Relaxed point defects in IrN2 (P21/c)

Each is one defect in a periodic cell, named by the atoms that it adds and removes. Nearby atoms may have rearranged, and its site needn't be the most stable one. Unless it was free, the lattice is the bulk crystal's, which may come from another functional.

One interstitial F atom (FIr24N48, net moment 1 μB), relaxed in r2SCAN with the lattice free:
73
Lattice="-6.3558 -4.9057 4.6299 -6.3714 4.9299 4.6338 10.8599 -0.0251 -18.6471" pbc="T T T"
N 9.682 -0.478 -17.722
N 8.765 0.428 -17.071
Ir 8.538 -0.013 -15.033
N 5.833 -2.02 -13.242
N 3.327 -0.508 -13.112
Ir 5.306 0.001 -12.992
Ir 2.952 -2.465 -12.74
Ir 3.032 2.436 -12.72
N 4.934 -2.939 -12.615
N 4.95 1.973 -12.61
N 2.474 0.374 -12.446
N 5.088 -0.427 -10.942
N 2.533 -1.985 -10.768
N 2.576 2.932 -10.719
Ir 2.212 -0.008 -10.395
N 4.2 0.474 -10.282
N 1.635 -2.885 -10.115
N 1.714 2.036 -10.075
N -0.527 -2.015 -8.649
N 1.784 -0.472 -8.442
Ir -1.079 0.016 -8.358
Ir 3.782 -0.002 -8.325
Ir 1.43 -2.45 -8.063
Ir 1.429 2.469 -8.077
N 0.902 -4.484 -7.775
N 0.89 0.432 -7.803
N -1.295 -0.412 -6.324
N 1.038 -1.965 -6.11
N 1.002 2.943 -6.142
Ir -1.797 -2.456 -6.007
Ir -1.846 2.47 -6.039
Ir 0.658 0.003 -5.779
N -2.184 0.487 -5.666
N 2.688 0.452 -5.65
N 0.104 2.043 -5.518
N 0.16 -2.872 -5.434
N -2.021 -2.012 -3.972
N -2.084 2.91 -4
N -4.575 -0.455 -3.806
N 0.285 -0.462 -3.793
Ir -2.581 0.025 -3.708
Ir -0.071 -2.43 -3.385
Ir -0.175 2.486 -3.405
N -2.935 -2.941 -3.337
N -2.956 1.997 -3.332
N -0.625 0.439 -3.112
N -2.769 -0.378 -1.692
N -2.785 4.502 -1.657
Ir -3.286 -2.446 -1.467
Ir -3.324 2.48 -1.377
Ir -5.673 0.026 -1.098
Ir -0.811 0.02 -1.061
N -3.682 0.521 -1.026
N -1.367 2.052 -0.767
F -3.176 -1.571 0.368
N -3.533 2.898 0.701
N -4.677 -3.051 0.863
N -6.102 -0.428 0.86
Ir -4.083 0.139 0.967
N -4.458 2.017 1.38
N -6.986 0.465 1.526
N -3.902 -3.032 1.801
N -4.29 -0.373 3.029
N -6.811 -1.958 3.2
N -6.827 2.978 3.205
Ir -4.838 2.487 3.336
Ir -4.832 -2.416 3.413
Ir -7.171 0.02 3.569
N -5.184 0.516 3.696
N -7.721 2.062 3.858
Ir -10.395 -0.054 5.654
N -10.628 -0.407 7.706
N -11.536 0.514 8.347
